Relaxed structures from a DFT study of the gas-phase oxidative addition Pt(CH3)2(CO)2 + H2 → PtH2(CH3)2(CO)2

They can include metastable forms and fragments. Learned potentials proposed many of the starting structures.

A free molecule (4 C, 8 H, 2 O and 1 Pt atoms, singlet), relaxed in ωB97X-D3(BJ):
15
pbc="F F F"
Pt -0.31 0.392 -0.449
C -0.319 -0.312 1.592
H 0.702 -0.341 2.003
H -0.715 -1.337 1.611
H -0.933 0.301 2.27
C 0.7 -1.38 -0.932
H 1.355 -1.239 -1.802
H -0.02 -2.172 -1.173
H 1.302 -1.711 -0.074
C 1.479 1.281 -0.267
O 2.525 1.699 -0.181
C -1.517 1.906 -0.048
O -2.269 2.72 0.179
H -0.388 0.674 -2.051
H -1.592 -0.479 -0.676
